Relaxed crystal structures

YHfOF5 (Pmc21), relaxed in r2SCAN:
{"group": "Pmc2_1", "cell": {"a": 6.823, "b": 4.697, "c": 5.844}, "sites": [["Hf", "2a", 0, 0.7534, 0.135], ["O", "2a", 0, 0.5786, 0.4327], ["Y", "2b", 0.5, 0.7165, 0.8465], ["F", "2b", 0.5, 0.8564, 0.4987], ["F", "4c", 0.3115, 0.6101, 0.1486], ["F", "4c", 0.1813, 0.9222, 0.8265]]}

Y17Bi3HF59 (Pm), relaxed in r2SCAN:
{"group": "Pm", "cell": {"a": 6.387, "b": 6.902, "c": 22.199, "beta": 89.79}, "sites": [["Y", "1a", 0.131, 0, 0.0124], ["Y", "1a", 0.1272, 0, 0.209], ["Bi", "1a", 0.1373, 0, 0.4059], ["Y", "1a", 0.1363, 0, 0.6173], ["Y", "1a", 0.1291, 0, 0.8164], ["Y", "1a", 0.6297, 0, 0.0863], ["Y", "1a", 0.6261, 0, 0.2823], ["Bi", "1a", 0.6373, 0, 0.4928], ["Y", "1a", 0.6309, 0, 0.6938], ["Y", "1a", 0.6288, 0, 0.8906], ["Y", "1b", 0.3674, 0.5, 0.1107], ["Y", "1b", 0.3653, 0.5, 0.3073], ["Y", "1b", 0.3552, 0.5, 0.5092], ["Y", "1b", 0.371, 0.5, 0.7187], ["Y", "1b", 0.3676, 0.5, 0.9147], ["Y", "1b", 0.8672, 0.5, 0.1847], ["Y", "1b", 0.8604, 0.5, 0.3854], ["Bi", "1b", 0.8627, 0.5, 0.5945], ["Y", "1b", 0.8691, 0.5, 0.7921], ["Y", "1b", 0.8672, 0.5, 0.9883], ["F", "1a", 0.4738, 0, 0.1796], ["F", "1a", 0.4748, 0, 0.3744], ["F", "1a", 0.4793, 0, 0.5893], ["F", "1a", 0.4757, 0, 0.7865], ["H", "1a", 0.4747, 0, 0.9833], ["F", "1a", 0.9765, 0, 0.1157], ["F", "1a", 0.9703, 0, 0.311], ["F", "1a", 0.9728, 0, 0.5256], ["F", "1a", 0.9759, 0, 0.7234], ["F", "1a", 0.9764, 0, 0.9194], ["F", "1b", 0.5202, 0.5, 0.0176], ["F", "1b", 0.5205, 0.5, 0.2146], ["F", "1b", 0.5204, 0.5, 0.4169], ["F", "1b", 0.5255, 0.5, 0.6276], ["F", "1b", 0.522, 0.5, 0.8213], ["F", "1b", 0.0207, 0.5, 0.0813], ["F", "1b", 0.0215, 0.5, 0.2767], ["F", "1b", 0.0237, 0.5, 0.4778], ["F", "1b", 0.0258, 0.5, 0.6894], ["F", "1b", 0.0206, 0.5, 0.8854], ["F", "2c", 0.1633, 0.3126, 0.1728], ["F", "2c", 0.1598, 0.3192, 0.3701], ["F", "2c", 0.1777, 0.3076, 0.5774], ["F", "2c", 0.165, 0.3132, 0.7809], ["F", "2c", 0.1635, 0.3136, 0.9769], ["F", "2c", 0.833, 0.1865, 0.0239], ["F", "2c", 0.8307, 0.1873, 0.2203], ["F", "2c", 0.828, 0.1957, 0.4242], ["F", "2c", 0.8379, 0.1823, 0.6302], ["F", "2c", 0.8334, 0.187, 0.828], ["F", "2c", 0.3349, 0.1859, 0.0742], ["F", "2c", 0.3309, 0.187, 0.2716], ["F", "2c", 0.3272, 0.1926, 0.4733], ["F", "2c", 0.3346, 0.1871, 0.6813], ["F", "2c", 0.3343, 0.1863, 0.8789], ["F", "2c", 0.6624, 0.3137, 0.1222], ["F", "2c", 0.6604, 0.3132, 0.3212], ["F", "2c", 0.6485, 0.3174, 0.5288], ["F", "2c", 0.6666, 0.3125, 0.7295], ["F", "2c", 0.6627, 0.313, 0.9262]]}

Y3BiOF10 (Pm), relaxed in r2SCAN:
{"group": "Pm", "cell": {"a": 6.53, "b": 6.992, "c": 4.259, "beta": 90.61}, "sites": [["Bi", "1a", 0.135, 0, 0.062], ["Y", "1a", 0.5692, 0, 0.51], ["Y", "1b", 0.3085, 0.5, 0.6647], ["Y", "1b", 0.8062, 0.5, 1.0558], ["O", "1a", 0.4439, 0, 1.0226], ["F", "1b", 0.4599, 0.5, 0.1921], ["F", "1b", -0.0422, 0.5, 0.5338], ["F", "2c", 0.111, 0.3284, 0.9949], ["F", "2c", 0.7919, 0.191, 0.2558], ["F", "2c", 0.2507, 0.1768, 0.503], ["F", "2c", 0.5979, 0.3146, 0.7224]]}

Y11AlF36 (P1), relaxed in r2SCAN:
{"group": "P1", "cell": {"a": 7.641, "b": 6.919, "c": 11.101, "alpha": 90.48, "beta": 86.62, "gamma": 90.74}, "sites": [["Al", "1a", 0.0964, 0.0864, 0.9447], ["Y", "1a", 0.4427, -0.0003, 0.3148], ["Y", "1a", 0.7526, 0.0011, 0.6279], ["Y", "1a", 0.5848, -0.0048, 0.9486], ["Y", "1a", 0.9135, -0.0041, 0.264], ["Y", "1a", 0.2153, 0.0027, 0.6045], ["Y", "1a", 0.4459, 0.5085, 0.0657], ["Y", "1a", 0.7589, 0.4995, 0.3948], ["Y", "1a", 0.0704, 0.5088, 0.7173], ["Y", "1a", 0.9158, 0.5191, 0.0341], ["Y", "1a", 0.2265, 0.4978, 0.3554], ["Y", "1a", 0.5472, 0.4989, 0.6981], ["F", "1a", 0.6316, 0, 0.1469], ["F", "1a", 0.947, 0.0029, 0.4702], ["F", "1a", 0.2145, 0.0018, 0.8144], ["F", "1a", 0.8859, 1.0064, 0.8995], ["F", "1a", 0.1938, 0.9969, 0.2342], ["F", "1a", 0.5, 0.0021, 0.5421], ["F", "1a", 0.4034, 0.4851, 0.8716], ["F", "1a", 0.7224, 0.5023, 0.1939], ["F", "1a", 0.034, 0.4974, 0.518], ["F", "1a", 0.164, 0.5, 0.1276], ["F", "1a", 0.4743, 0.4985, 0.4535], ["F", "1a", 0.7979, 0.4935, 0.7833], ["F", "1a", 0.4045, 0.3085, 0.2308], ["F", "1a", 0.4076, 0.6889, 0.238], ["F", "1a", 0.7126, 0.3135, 0.5665], ["F", "1a", 0.713, 0.6868, 0.5661], ["F", "1a", 0.0636, 0.3207, 0.8884], ["F", "1a", 0.0616, 0.6707, 0.8889], ["F", "1a", 0.5969, 0.1752, 0.7724], ["F", "1a", 0.6054, 0.8163, 0.773], ["F", "1a", 0.9838, 0.1773, 0.0823], ["F", "1a", 0.9565, 0.8133, 0.1016], ["F", "1a", 0.2634, 0.1925, 0.4384], ["F", "1a", 0.263, 0.8068, 0.4405], ["F", "1a", 0.3087, 0.1575, 0.0002], ["F", "1a", 0.3718, 0.8016, 0.0094], ["F", "1a", 0.6817, 0.187, 0.3463], ["F", "1a", 0.6823, 0.814, 0.3479], ["F", "1a", -0.0121, 0.1897, 0.6725], ["F", "1a", -0.0123, 0.8136, 0.6687], ["F", "1a", 0.6626, 0.3059, 0.9994], ["F", "1a", 0.6799, 0.6884, 0.9915], ["F", "1a", 0.9875, 0.3129, 0.3132], ["F", "1a", 0.9888, 0.6844, 0.3216], ["F", "1a", 0.3051, 0.3131, 0.6646], ["F", "1a", 0.3105, 0.6942, 0.6661]]}

YTiOF5 (I4mm), relaxed in r2SCAN:
{"group": "I4mm", "cell": {"a": 5.821, "c": 8.128}, "sites": [["Y", "2a", 0, 0, 0], ["F", "2a", 0, 0, 0.2643], ["Ti", "2a", 0, 0, 0.5214], ["O", "2a", 0, 0, 0.7288], ["F", "8c", 0.2666, 0.2666, 0.9946]]}
